YGaSe3 (P3m1)

This crystal was derived from ScInSe3 (P3m1; itself a randomly generated crystal) by replacing In by Ga, then replacing Sc by Y.

Method
We optimised the atoms and lattice with plane-wave PBE+D3(BJ) in VASP, keeping the symmetry. We then ran G0W0@PBE (VASP) on the result. For comparison we relaxed it with the machine-learned potential PET-OMAD-S+D3(BJ).

Computing times, on virtual CPUs of a shared server
Method | k-points | One run
PBE+D3(BJ) (VASP) | 7×7×3 | not given
r2SCAN (GPAW) | 7×7×3 | 82 s on 2 CPUs
PBE0 (VASP) | 4×4×2 | not given
G0W0@PBE (VASP) | 3×3×1 | not given
PET-OMAD-S+D3(BJ) | n/a | under 1 s on 1 CPU
One run is the wall time to compute the 5-atom cell from scratch, at fixed geometry with those k-points, plus any analysis of its bands, orbitals and charges, which differs between methods.

The G0W0@PBE gap is rough, as its k-mesh is coarse.

Properties
Property | Method and value
Band gap (eV) | PBE+D3(BJ) gives 0.32, G0W0@PBE gives 1.07
Formation energy (eV/atom) | PBE+D3(BJ) gives −1.184, PET-OMAD-S+D3(BJ) gives −1.153
Volume per atom (Å³) | PBE+D3(BJ) gives 26.14, PET-OMAD-S+D3(BJ) gives 24.81
Bulk modulus (GPa) | PBE+D3(BJ) gives 37, PET-OMAD-S+D3(BJ) gives 42

In PBE+D3(BJ) the gap is direct; the valence edge is mainly Se p; the conduction edge is mainly Se p and Ga s. The hybrid PBE0 in the program VASP disagrees on the band gap, giving 1.83 eV. Local-orbital vdW-DF in the program SIESTA disagrees on the volume per atom, giving 29.27 Å³.

Stability
At 0 K, PBE+D3(BJ) finds no imaginary vibration at the zone centre.

Structure
The crystal is trigonal (P3m1). Its primitive cell in POSCAR format:
YGaSe3
1.0
4.0028 0 0
-2.0014 3.4665 0
0 0 9.4194
Y Se Ga
1 3 1
Direct
0 0 0.173
0.3333 0.6667 0.0149
0.6667 0.3333 0.3562
0 0 0.7157
0.6667 0.3333 0.6078